Relaxed point defects in BaPt3Cu2 (P6/mmm)

Each is one defect in a periodic cell, named by the atoms that it adds and removes. Nearby atoms may have rearranged, and its site needn't be the most stable one. Unless it was free, the lattice is the bulk crystal's, which may come from another functional.

One Ba vacancy (Ba8Cu18Pt27), relaxed in r2SCAN:
53
Lattice="-8.2773 -4.7789 0 8.2773 -4.7789 0 0 0 12.3072" pbc="T T T"
Cu 0 -6.602 0
Ba -2.759 -4.779 0
Ba 2.759 -4.779 0
Cu -5.717 -3.301 0
Cu 5.717 -3.301 0
Cu 0 -2.956 0
Cu -2.56 -1.478 0
Cu 2.56 -1.478 0
Pt 0 -4.779 1.996
Pt -4.139 -2.389 1.996
Pt 4.139 -2.389 1.996
Pt -1.381 -7.165 2.074
Pt 1.381 -7.165 2.074
Pt -5.515 -4.779 2.074
Pt 5.515 -4.779 2.074
Pt -1.381 -2.392 2.074
Pt 1.381 -2.392 2.074
Ba 0 0 3.994
Cu 0 -6.351 4.101
Ba -2.759 -4.779 4.085
Ba 2.759 -4.779 4.085
Cu -5.5 -3.175 4.101
Cu 0 -3.207 4.101
Cu 5.5 -3.175 4.101
Cu -2.777 -1.603 4.101
Cu 2.777 -1.603 4.101
Pt -1.375 -7.175 6.154
Pt 1.375 -7.175 6.154
Pt -5.526 -4.779 6.154
Pt 0 -4.779 6.154
Pt 5.526 -4.779 6.154
Pt -4.139 -2.389 6.154
Pt -1.375 -2.382 6.154
Pt 1.375 -2.382 6.154
Pt 4.139 -2.389 6.154
Cu 0 -6.351 8.206
Ba -2.759 -4.779 8.222
Ba 2.759 -4.779 8.222
Cu -5.5 -3.175 8.206
Cu 0 -3.207 8.206
Cu 5.5 -3.175 8.206
Cu -2.777 -1.603 8.206
Cu 2.777 -1.603 8.206
Ba 0 0 8.314
Pt -1.381 -7.165 10.234
Pt 1.381 -7.165 10.234
Pt -5.515 -4.779 10.234
Pt 5.515 -4.779 10.234
Pt -1.381 -2.392 10.234
Pt 1.381 -2.392 10.234
Pt 0 -4.779 10.311
Pt -4.139 -2.389 10.311
Pt 4.139 -2.389 10.311

One Pt vacancy (Ba9Cu18Pt26), relaxed in r2SCAN:
53
Lattice="-8.2773 -4.7789 0 8.2773 -4.7789 0 0 0 12.3072" pbc="T T T"
Cu 2.759 -7.902 0.043
Ba -8.235 -4.779 0.043
Ba -2.802 -4.779 0.043
Cu 2.759 -1.655 0.043
Pt -1.38 -7.168 2.051
Pt 1.409 -7.096 2.051
Pt 4.109 -7.096 2.051
Pt -0.053 -4.779 2.051
Pt 5.571 -4.779 2.051
Pt 1.409 -2.462 2.051
Pt 4.109 -2.462 2.051
Pt -1.38 -2.389 2.051
Cu -2.746 -7.967 4.105
Cu 2.759 -7.902 4.06
Cu -0.013 -6.37 4.105
Ba -8.235 -4.779 4.059
Ba -2.802 -4.779 4.059
Ba 2.759 -4.779 4.132
Cu -0.013 -3.188 4.105
Cu 2.759 -1.655 4.06
Cu -2.746 -1.591 4.105
Pt -5.518 -4.779 6.089
Pt -4.136 -7.154 6.151
Pt -1.38 -7.168 6.153
Pt 1.377 -7.183 6.151
Pt -0.009 -4.779 6.156
Pt 5.527 -4.779 6.156
Pt -4.136 -2.404 6.151
Pt -1.38 -2.389 6.153
Pt 1.377 -2.375 6.151
Cu 0.013 -6.377 8.205
Cu 5.506 -6.377 8.205
Cu -5.518 -6.342 8.205
Ba -2.749 -4.779 8.205
Ba 2.759 -4.779 8.205
Ba 8.268 -4.779 8.205
Cu -5.518 -3.216 8.205
Cu 0.013 -3.181 8.205
Cu 5.506 -3.181 8.205
Pt -4.136 -7.154 10.259
Pt -1.38 -7.168 10.257
Pt 1.377 -7.183 10.259
Pt -5.518 -4.779 10.321
Pt -0.009 -4.779 10.253
Pt 5.527 -4.779 10.253
Pt -4.136 -2.404 10.259
Pt -1.38 -2.389 10.257
Pt 1.377 -2.375 10.259
Cu -2.746 -7.967 12.304
Cu -0.013 -6.37 12.304
Ba 2.759 -4.779 12.278
Cu -0.013 -3.188 12.304
Cu -2.746 -1.591 12.304

One Cu vacancy (Ba9Cu17Pt27), relaxed in r2SCAN:
53
Lattice="-8.2773 -4.7789 0 8.2773 -4.7789 0 0 0 12.3072" pbc="T T T"
Ba 0 -9.419 0
Ba -2.639 -4.848 0
Ba 2.639 -4.848 0
Cu -5.474 -3.211 0
Cu 5.474 -3.211 0
Cu 0 -3.135 0
Cu -2.759 -1.593 0
Cu 2.759 -1.593 0
Pt -5.508 -4.781 2.045
Pt 5.508 -4.781 2.045
Pt -4.132 -2.397 2.045
Pt -1.376 -2.38 2.045
Pt 1.376 -2.38 2.045
Pt 4.132 -2.397 2.045
Pt -1.369 -7.162 2.061
Pt 1.369 -7.162 2.061
Pt 0 -4.791 2.061
Ba 0 -9.552 4.099
Cu 0 -6.372 4.111
Ba -2.754 -4.782 4.099
Ba 2.754 -4.782 4.099
Cu -5.516 -3.187 4.099
Cu 0 -3.184 4.099
Cu 5.516 -3.187 4.099
Cu -2.759 -1.593 4.101
Cu 2.759 -1.593 4.101
Pt -1.381 -7.169 6.154
Pt 1.381 -7.169 6.154
Pt -5.515 -4.779 6.154
Pt 0 -4.777 6.154
Pt 5.515 -4.779 6.154
Pt -4.136 -2.392 6.154
Pt -1.378 -2.386 6.154
Pt 1.378 -2.386 6.154
Pt 4.136 -2.392 6.154
Ba 0 -9.552 8.209
Cu 0 -6.372 8.197
Ba -2.754 -4.782 8.209
Ba 2.754 -4.782 8.209
Cu -5.516 -3.187 8.208
Cu 0 -3.184 8.208
Cu 5.516 -3.187 8.208
Cu -2.759 -1.593 8.206
Cu 2.759 -1.593 8.206
Pt -1.369 -7.162 10.246
Pt 1.369 -7.162 10.246
Pt 0 -4.791 10.246
Pt -5.508 -4.781 10.262
Pt 5.508 -4.781 10.262
Pt -4.132 -2.397 10.262
Pt -1.376 -2.38 10.262
Pt 1.376 -2.38 10.262
Pt 4.132 -2.397 10.262
